Relaxed surfaces of Mn5Ga2N (Cmmm)

Miller indices refer to the conventional cell with roughly a = 4.0 Å, b = 26.2 Å, c = 3.9 Å. A slab's termination, or an adsorbate's site, needn't be the most stable one. Unless it was free, the lattice is the bulk crystal's, which may come from another functional.

A (010) slab (4 Ga, 10 Mn and 2 N atoms, net moment 9.4 μB), relaxed in RPBE:
16
Lattice="3.9113 0 0 0 3.9575 0 0 0 25.2631" pbc="T T F"
N 1.956 0 7.075
Mn 0 0 7.316
Mn 1.956 1.979 7.317
Mn 1.956 0 9.034
Mn 0 1.979 9.02
Ga 0 0 10.795
Ga 1.956 1.979 10.794
Mn 1.956 0 12.632
Mn 0 1.979 12.632
Ga 0 0 14.469
Ga 1.956 1.979 14.469
Mn 1.956 0 16.229
Mn 0 1.979 16.243
Mn 0 0 17.948
Mn 1.956 1.979 17.947
N 1.956 0 18.189

A (010) slab with H added as an adsorbate (16 Ga, 1 H, 40 Mn and 8 N atoms, net moment 35.4 μB), relaxed in RPBE with the first 36 atoms held:
65
Lattice="0 7.915 0 -7.8226 -3.9575 0 0 0 25.2631" pbc="T T F"
N -5.867 0 5.825
N -1.956 0 5.825
N -5.867 3.958 5.825
N -1.956 3.958 5.825
Mn -5.867 -1.979 6.067
Mn -3.911 0 6.066
Mn 0 0 6.066
Mn -5.867 1.979 6.067
Mn -1.956 1.979 6.067
Mn -3.911 3.958 6.066
Mn 0 3.958 6.066
Mn -1.956 5.936 6.067
Mn -3.911 -1.979 7.77
Mn -5.867 0 7.784
Mn -1.956 0 7.784
Mn -3.911 1.979 7.77
Mn 0 1.979 7.77
Mn -5.867 3.958 7.784
Mn -1.956 3.958 7.784
Mn 0 5.936 7.77
Ga -5.867 -1.979 9.544
Ga -3.911 0 9.545
Ga 0 0 9.545
Ga -5.867 1.979 9.544
Ga -1.956 1.979 9.544
Ga -3.911 3.958 9.545
Ga 0 3.958 9.545
Ga -1.956 5.936 9.544
Mn -3.911 -1.979 11.382
Mn -5.867 0 11.382
Mn -1.956 0 11.382
Mn -3.911 1.979 11.382
Mn 0 1.979 11.382
Mn -5.867 3.958 11.382
Mn -1.956 3.958 11.382
Mn 0 5.936 11.382
Ga -5.876 -1.979 13.214
Ga -3.911 0.008 13.214
Ga 0 0 13.228
Ga -5.876 1.979 13.228
Ga -1.947 1.979 13.228
Ga -3.911 3.95 13.214
Ga 0 3.958 13.228
Ga -1.946 5.936 13.214
Mn -3.911 -1.979 14.943
Mn -7.819 -1.979 15.012
Mn -5.863 -0.006 14.979
Mn -1.96 -0.006 14.979
Mn -3.911 1.979 14.988
Mn -5.863 3.963 14.979
Mn -1.96 3.963 14.979
Mn -0.004 5.936 15.012
Mn -5.751 -1.979 16.688
Mn -3.911 -0.134 16.687
Mn 0 0 16.697
Mn -5.763 1.979 16.69
Mn -2.06 1.979 16.69
Mn 0 3.958 16.697
Mn -3.911 4.092 16.687
Mn -2.072 5.936 16.688
N -5.866 0.001 16.926
N -1.957 0.001 16.926
N -5.866 3.956 16.926
N -1.957 3.956 16.926
H -3.911 -1.979 17.315

A (010) slab with N added as an adsorbate (16 Ga, 40 Mn and 9 N atoms, net moment 37 μB), relaxed in RPBE with the first 36 atoms held:
65
Lattice="0 7.915 0 -7.8226 -3.9575 0 0 0 25.2631" pbc="T T F"
N -5.867 0 5.825
N -1.956 0 5.825
N -5.867 3.958 5.825
N -1.956 3.958 5.825
Mn -5.867 -1.979 6.067
Mn -3.911 0 6.066
Mn 0 0 6.066
Mn -5.867 1.979 6.067
Mn -1.956 1.979 6.067
Mn -3.911 3.958 6.066
Mn 0 3.958 6.066
Mn -1.956 5.936 6.067
Mn -3.911 -1.979 7.77
Mn -5.867 0 7.784
Mn -1.956 0 7.784
Mn -3.911 1.979 7.77
Mn 0 1.979 7.77
Mn -5.867 3.958 7.784
Mn -1.956 3.958 7.784
Mn 0 5.936 7.77
Ga -5.867 -1.979 9.544
Ga -3.911 0 9.545
Ga 0 0 9.545
Ga -5.867 1.979 9.544
Ga -1.956 1.979 9.544
Ga -3.911 3.958 9.545
Ga 0 3.958 9.545
Ga -1.956 5.936 9.544
Mn -3.911 -1.979 11.382
Mn -5.867 0 11.382
Mn -1.956 0 11.382
Mn -3.911 1.979 11.382
Mn 0 1.979 11.382
Mn -5.867 3.958 11.382
Mn -1.956 3.958 11.382
Mn 0 5.936 11.382
Ga -5.867 -1.979 13.244
Ga -7.804 0 13.235
Ga -3.927 0.001 13.199
Ga -5.868 1.979 13.244
Ga -1.955 1.994 13.198
Ga -7.806 3.958 13.199
Ga -3.929 3.958 13.235
Ga -1.956 5.922 13.196
Mn -1.956 -0.001 14.874
Mn -5.815 0 15.011
Mn -3.889 1.972 15.005
Mn -0.023 1.971 15.007
Mn -5.918 3.958 15.011
Mn -1.956 3.959 14.952
Mn -3.888 5.944 15.005
Mn -0.023 5.944 15.005
Mn -5.867 -1.979 16.708
Mn -7.818 0.001 16.663
Mn -3.805 -0.001 16.729
Mn -0.106 -0.003 16.727
Mn -5.866 1.979 16.707
Mn -1.958 2.034 16.687
Mn -3.914 3.962 16.664
Mn -1.954 5.879 16.688
N -5.86 0 16.949
N -1.955 3.956 16.898
N -5.873 3.957 16.95
N -1.952 -0.636 17.918
N -1.962 0.627 17.921

A (010) slab (16 Ga, 40 Mn and 8 N atoms, net moment 37.5 μB), relaxed in RPBE with the first 36 atoms held:
64
Lattice="0 7.915 0 -7.8226 -3.9575 0 0 0 25.2631" pbc="T T F"
N -5.867 0 5.825
N -1.956 0 5.825
N -5.867 3.958 5.825
N -1.956 3.958 5.825
Mn -5.867 -1.979 6.067
Mn -3.911 0 6.066
Mn 0 0 6.066
Mn -5.867 1.979 6.067
Mn -1.956 1.979 6.067
Mn -3.911 3.958 6.066
Mn 0 3.958 6.066
Mn -1.956 5.936 6.067
Mn -3.911 -1.979 7.77
Mn -5.867 0 7.784
Mn -1.956 0 7.784
Mn -3.911 1.979 7.77
Mn 0 1.979 7.77
Mn -5.867 3.958 7.784
Mn -1.956 3.958 7.784
Mn 0 5.936 7.77
Ga -5.867 -1.979 9.544
Ga -3.911 0 9.545
Ga 0 0 9.545
Ga -5.867 1.979 9.544
Ga -1.956 1.979 9.544
Ga -3.911 3.958 9.545
Ga 0 3.958 9.545
Ga -1.956 5.936 9.544
Mn -3.911 -1.979 11.382
Mn -5.867 0 11.382
Mn -1.956 0 11.382
Mn -3.911 1.979 11.382
Mn 0 1.979 11.382
Mn -5.867 3.958 11.382
Mn -1.956 3.958 11.382
Mn 0 5.936 11.382
Ga -5.867 -1.979 13.215
Ga -3.911 0 13.216
Ga 0 0 13.216
Ga -5.867 1.978 13.215
Ga -1.956 1.977 13.217
Ga -3.911 3.957 13.215
Ga 0 3.957 13.215
Ga -1.956 5.937 13.216
Mn -3.911 -1.979 14.988
Mn -5.867 0 14.973
Mn -1.956 -0.001 14.974
Mn -3.911 1.977 14.988
Mn -0.001 1.977 14.988
Mn -5.867 3.957 14.973
Mn -1.956 3.958 14.973
Mn -0.001 5.936 14.988
Mn -5.868 -1.979 16.69
Mn -3.912 -0.003 16.69
Mn -5.866 1.978 16.69
Mn -1.956 1.978 16.688
Mn -3.911 3.959 16.691
Mn -0.001 3.959 16.691
Mn -1.956 5.936 16.689
Mn 0.001 7.912 16.69
N -5.868 -0.001 16.932
N -1.956 0.001 16.931
N -5.866 3.957 16.932
N -1.956 3.956 16.932
